Relaxed structures: Fm-3m Ba2MgWO6(100) on Pnma LaYO3(100)

3 cells of Ba2MgWO6(100) on 2 of LaYO3(100), with [011] along [001]; the film is strained by +2.8% and −0.9% in the plane and −0.4% along its normal. The learned potential PET-MAD placed the film on the substrate, for up to three pairs of terminations. DFT then relaxed up to 6 Å on each side of the interface, with the rest of the substrate held and the rest of the film rigid, and the same atoms of each slab alone.

The interface (30 Ba, 24 La, 15 Mg, 162 O, 15 W and 24 Y atoms), relaxed in r2SCAN+rVV10:
270
Lattice="5.8676 0 0 0 16.9742 0 0 0 51.84" pbc="T T F"
O 5.118 0.135 6.568
O 5.119 4.106 6.57
O 5.118 8.622 6.568
O 5.119 12.593 6.57
O 2.282 2.12 7.035
O 2.282 10.607 7.035
La 5.817 6.365 7.219
La 5.817 14.852 7.219
Y 3.102 0.098 7.428
Y 3.101 4.144 7.43
Y 3.102 8.585 7.428
Y 3.101 12.631 7.43
La 0.062 2.122 7.522
La 0.062 10.609 7.522
O 3.574 6.364 7.64
O 3.574 14.851 7.64
O 1.266 4.877 8.592
O 1.265 7.856 8.588
O 1.266 13.364 8.592
O 1.265 16.343 8.588
O 4.008 0.545 9.301
O 4.009 3.692 9.3
O 4.008 9.032 9.301
O 4.009 12.179 9.3
O 0.772 2.121 9.979
O 0.772 10.609 9.979
La 2.799 6.365 10.065
La 2.799 14.852 10.065
Y 0.029 0.01 10.383
Y 0.031 4.232 10.384
Y 0.029 8.497 10.383
Y 0.031 12.719 10.384
La 3.021 2.121 10.744
O 5.147 6.366 10.684
La 3.021 10.608 10.744
O 5.147 14.853 10.684
O 1.808 4.83 11.587
O 1.808 7.901 11.587
O 1.808 13.317 11.587
O 1.808 16.388 11.587
O 4.741 0.587 12.268
O 4.741 3.657 12.268
O 4.741 9.074 12.268
O 4.741 12.144 12.268
O 2.17 2.122 13.083
La 0.093 6.365 13.144
O 2.17 10.609 13.083
La 0.093 14.852 13.144
Y 2.934 0 13.446
Y 2.934 4.244 13.446
Y 2.934 8.487 13.446
Y 2.934 12.731 13.446
La 5.774 2.122 13.748
La 5.774 10.609 13.748
O 3.697 6.365 13.81
O 3.697 14.852 13.81
O 1.126 4.83 14.624
O 1.126 7.901 14.624
O 1.126 13.317 14.624
O 1.126 16.388 14.624
O 4.06 0.587 15.306
O 4.06 3.657 15.306
O 4.06 9.074 15.306
O 4.06 12.144 15.306
O 0.764 2.122 16.12
O 0.764 10.609 16.12
La 2.841 6.365 16.181
La 2.841 14.852 16.181
Y 0 0 16.484
Y 0 4.244 16.484
Y 0 8.487 16.484
Y 0 12.731 16.484
La 3.027 2.122 16.786
O 5.104 6.365 16.847
La 3.027 10.609 16.786
O 5.104 14.852 16.847
O 1.808 4.83 17.662
O 1.808 7.901 17.662
O 1.808 13.317 17.662
O 1.808 16.388 17.662
O 4.741 0.587 18.343
O 4.741 3.657 18.343
O 4.741 9.074 18.343
O 4.741 12.144 18.343
La 0.067 14.854 19.123
O 2.205 2.125 19.198
La 0.09 6.364 19.156
O 2.206 10.606 19.195
Y 2.949 0.004 19.544
Y 2.949 12.728 19.544
Y 2.978 4.268 19.61
Y 2.978 8.462 19.609
La 5.792 2.141 19.808
La 5.795 10.593 19.804
O 3.678 14.852 19.948
O 3.717 6.365 19.992
O 0.967 4.594 20.489
O 0.968 8.134 20.489
O 0.994 13.206 20.518
O 0.999 16.495 20.525
O 4.062 0.644 21.399
O 4.061 12.08 21.396
O 4.109 3.617 21.494
O 4.097 9.101 21.507
Y 0.202 4.273 22.415
Y 0.199 8.462 22.412
O 0.648 10.661 22.444
Y 0.042 12.854 22.355
La 2.92 14.856 22.429
Y 0.045 16.852 22.361
O 0.648 2.072 22.461
La 3.208 6.376 22.888
O 5.522 6.367 22.922
O 5.162 14.852 22.872
La 2.984 2.069 22.959
La 2.978 10.665 22.962
O 1.964 13.015 23.369
O 1.965 16.69 23.378
O 2.063 4.438 23.542
O 2.051 8.306 23.555
O 3.92 1.031 25.235
O 3.921 11.729 25.238
O 3.79 6.38 25.286
Ba 0.874 6.378 25.439
Ba 0.915 0.786 25.52
Ba 0.916 11.98 25.523
W 3.857 0.78 27.122
W 3.858 11.981 27.122
O 2.449 13.354 27.121
O 5.27 13.351 27.125
O 2.449 16.383 27.12
O 5.271 16.386 27.123
O 2.401 2.085 27.218
O 2.408 5.043 27.244
O 5.259 5.037 27.208
W 3.819 6.381 27.158
O 2.408 7.718 27.244
O 5.26 7.723 27.207
O 2.4 10.677 27.22
O 5.283 2.101 27.292
O 5.283 10.661 27.293
Mg 0.907 3.591 27.423
Mg 0.908 9.17 27.423
Mg 0.929 14.869 27.354
O 3.84 0.72 29.079
O 3.854 6.381 29.126
O 3.84 12.042 29.081
Ba 3.852 14.867 29.117
Ba 3.845 3.572 29.185
Ba 3.845 9.189 29.185
Ba 0.916 0.733 29.264
Ba 0.9 6.381 29.264
Ba 0.916 12.028 29.264
O 0.916 14.869 29.322
O 0.919 3.557 29.36
O 0.918 9.205 29.36
Mg 3.848 0.723 31.263
O 2.3 2.204 31.262
O 5.396 2.205 31.264
W 0.914 3.552 31.263
O 2.299 4.899 31.265
O 5.394 4.897 31.263
Mg 3.848 6.381 31.263
O 2.3 7.862 31.262
O 5.396 7.863 31.264
W 0.914 9.21 31.263
O 2.299 10.557 31.265
O 5.394 10.555 31.263
Mg 3.848 12.039 31.263
O 2.3 13.52 31.262
O 5.396 13.521 31.264
W 0.914 14.868 31.263
O 2.299 16.215 31.265
O 5.394 16.213 31.263
O 0.914 3.551 33.194
O 0.914 9.21 33.194
O 0.914 14.868 33.194
Ba 0.914 0.722 33.281
Ba 3.848 3.551 33.265
Ba 0.914 6.38 33.281
Ba 3.848 9.21 33.265
Ba 0.914 12.039 33.281
Ba 3.848 14.867 33.265
O 3.848 0.723 33.352
O 3.848 6.381 33.352
O 3.848 12.039 33.352
W 3.848 0.723 35.283
O 2.46 2.068 35.283
O 5.233 2.07 35.285
Mg 0.914 3.551 35.283
O 2.462 5.034 35.283
O 5.233 5.033 35.281
W 3.848 6.381 35.283
O 2.46 7.726 35.283
O 5.233 7.728 35.285
Mg 0.914 9.21 35.283
O 2.462 10.692 35.283
O 5.233 10.691 35.281
W 3.848 12.039 35.283
O 2.46 13.384 35.283
O 5.233 13.386 35.285
Mg 0.914 14.868 35.283
O 5.233 16.349 35.281
O 2.462 16.35 35.283
O 3.848 0.722 37.214
O 3.848 6.38 37.214
O 3.848 12.039 37.214
Ba 0.914 0.722 37.285
Ba 3.848 3.551 37.3
Ba 0.914 6.38 37.285
Ba 3.848 9.21 37.3
Ba 0.914 12.039 37.285
Ba 3.848 14.868 37.3
O 0.914 3.552 37.372
O 0.914 9.21 37.372
O 0.914 14.868 37.372
Mg 3.848 0.723 39.303
O 2.3 2.204 39.301
O 5.396 2.205 39.303
W 0.914 3.552 39.303
O 2.299 4.899 39.304
O 5.394 4.897 39.302
Mg 3.848 6.381 39.303
O 2.3 7.862 39.301
O 5.396 7.863 39.303
W 0.914 9.21 39.303
O 2.299 10.557 39.304
O 5.394 10.555 39.302
Mg 3.848 12.039 39.303
O 2.3 13.52 39.301
O 5.396 13.521 39.303
W 0.914 14.868 39.303
O 2.299 16.215 39.304
O 5.394 16.213 39.302
O 0.915 3.549 41.213
O 0.915 9.207 41.213
O 0.915 14.865 41.213
Ba 0.913 0.723 41.311
Ba 0.913 6.381 41.311
Ba 0.913 12.04 41.311
Ba 3.848 3.553 41.397
Ba 3.848 9.21 41.397
Ba 3.848 14.869 41.397
O 3.85 0.722 41.467
O 3.85 6.38 41.467
O 3.85 12.038 41.467
Mg 0.915 3.553 43.155
Mg 0.915 9.211 43.155
Mg 0.915 14.869 43.155
O 2.397 2.064 43.388
O 5.302 2.064 43.388
O 2.398 5.039 43.388
O 5.302 5.038 43.385
O 2.397 7.722 43.388
O 5.302 7.722 43.388
O 2.398 10.697 43.388
O 5.302 10.696 43.385
O 2.397 13.38 43.388
O 5.302 13.38 43.388
O 2.398 16.355 43.388
O 5.302 16.355 43.385
W 3.848 0.724 43.46
W 3.848 6.382 43.46
W 3.848 12.04 43.46
Ba 0.911 0.722 45.098
Ba 0.911 6.38 45.098
Ba 0.911 12.038 45.098
O 3.852 0.725 45.273
O 3.852 6.383 45.273
O 3.852 12.041 45.273

The strained slab of Fm-3m Ba2MgWO6(100) alone (30 Ba, 15 Mg, 90 O and 15 W atoms), relaxed in r2SCAN+rVV10:
150
Lattice="5.8676 0 0 0 16.9742 0 0 0 33.6" pbc="T T F"
O 3.841 0.725 6.801
O 3.841 6.383 6.801
O 3.841 12.041 6.801
Ba 0.899 0.723 6.991
Ba 0.899 6.381 6.991
Ba 0.899 12.039 6.991
W 3.836 0.724 8.619
W 3.836 6.382 8.619
W 3.836 12.04 8.619
O 2.384 2.064 8.685
O 5.29 2.064 8.687
O 2.384 5.041 8.684
O 5.29 5.041 8.687
O 2.384 7.722 8.685
O 5.29 7.722 8.687
O 2.384 10.699 8.684
O 5.29 10.699 8.687
O 2.384 13.38 8.685
O 5.29 13.38 8.687
O 2.384 16.357 8.684
O 5.29 16.357 8.687
Mg 0.902 3.553 8.931
Mg 0.902 9.211 8.931
Mg 0.902 14.869 8.931
O 3.836 0.723 10.609
O 3.836 6.381 10.609
O 3.836 12.039 10.609
Ba 3.837 3.553 10.682
Ba 3.837 9.211 10.682
Ba 3.837 14.869 10.682
Ba 0.902 0.724 10.781
Ba 0.902 6.382 10.781
Ba 0.902 12.04 10.781
O 0.904 3.553 10.865
O 0.904 9.211 10.865
O 0.904 14.869 10.865
Mg 3.836 0.723 12.78
O 2.288 2.205 12.778
O 5.385 2.206 12.781
W 0.903 3.552 12.78
O 2.288 4.9 12.782
O 5.383 4.897 12.78
Mg 3.836 6.381 12.78
O 2.288 7.863 12.778
O 5.385 7.864 12.781
W 0.903 9.21 12.78
O 2.288 10.558 12.782
O 5.383 10.556 12.78
Mg 3.836 12.039 12.78
O 2.288 13.521 12.778
O 5.385 13.522 12.781
W 0.903 14.868 12.78
O 2.288 16.216 12.782
O 5.383 16.214 12.78
O 0.903 3.552 14.711
O 0.903 9.21 14.711
O 0.903 14.868 14.711
Ba 0.902 0.723 14.798
Ba 3.836 3.552 14.782
Ba 0.902 6.381 14.798
Ba 3.836 9.21 14.782
Ba 0.902 12.039 14.798
Ba 3.836 14.868 14.782
O 3.837 0.724 14.869
O 3.837 6.382 14.869
O 3.837 12.04 14.869
W 3.837 0.723 16.8
O 2.449 2.068 16.799
O 5.222 2.071 16.802
Mg 0.902 3.552 16.8
O 2.451 5.035 16.8
O 5.222 5.034 16.798
W 3.837 6.381 16.8
O 2.449 7.726 16.799
O 5.222 7.729 16.802
Mg 0.902 9.21 16.8
O 2.451 10.693 16.8
O 5.222 10.692 16.798
W 3.837 12.039 16.8
O 2.449 13.384 16.799
O 5.222 13.387 16.802
Mg 0.902 14.868 16.8
O 5.222 16.35 16.798
O 2.451 16.351 16.8
O 3.837 0.723 18.73
O 3.837 6.381 18.73
O 3.837 12.039 18.73
Ba 0.902 0.723 18.802
Ba 3.836 3.552 18.817
Ba 0.902 6.381 18.802
Ba 3.836 9.21 18.817
Ba 0.902 12.039 18.802
Ba 3.836 14.868 18.817
O 0.903 3.553 18.889
O 0.903 9.211 18.889
O 0.903 14.869 18.889
Mg 3.836 0.723 20.82
O 2.288 2.205 20.818
O 5.385 2.206 20.82
W 0.903 3.552 20.819
O 2.288 4.9 20.821
O 5.383 4.897 20.819
Mg 3.836 6.381 20.82
O 2.288 7.863 20.818
O 5.385 7.864 20.82
W 0.903 9.21 20.819
O 2.288 10.558 20.821
O 5.383 10.556 20.819
Mg 3.836 12.039 20.82
O 2.288 13.521 20.818
O 5.385 13.522 20.82
W 0.903 14.868 20.819
O 2.288 16.216 20.821
O 5.383 16.214 20.819
O 0.904 3.549 22.73
O 0.904 9.207 22.73
O 0.904 14.866 22.73
Ba 0.901 0.724 22.828
Ba 0.901 6.382 22.828
Ba 0.901 12.04 22.828
Ba 3.836 3.553 22.913
Ba 3.836 9.211 22.913
Ba 3.836 14.869 22.913
O 3.838 0.723 22.984
O 3.838 6.381 22.984
O 3.838 12.039 22.984
Mg 0.904 3.554 24.672
Mg 0.904 9.212 24.672
Mg 0.904 14.87 24.672
O 2.385 2.064 24.905
O 5.29 2.065 24.904
O 2.386 5.039 24.905
O 5.29 5.039 24.902
O 2.385 7.723 24.905
O 5.29 7.723 24.904
O 2.386 10.697 24.905
O 5.29 10.697 24.902
O 2.385 13.381 24.905
O 5.29 13.381 24.904
O 2.386 16.356 24.905
O 5.29 16.355 24.902
W 3.837 0.725 24.977
W 3.837 6.383 24.977
W 3.837 12.041 24.977
Ba 0.9 0.723 26.615
Ba 0.9 6.381 26.615
Ba 0.9 12.039 26.615
O 3.841 0.726 26.789
O 3.841 6.384 26.789
O 3.841 12.042 26.789
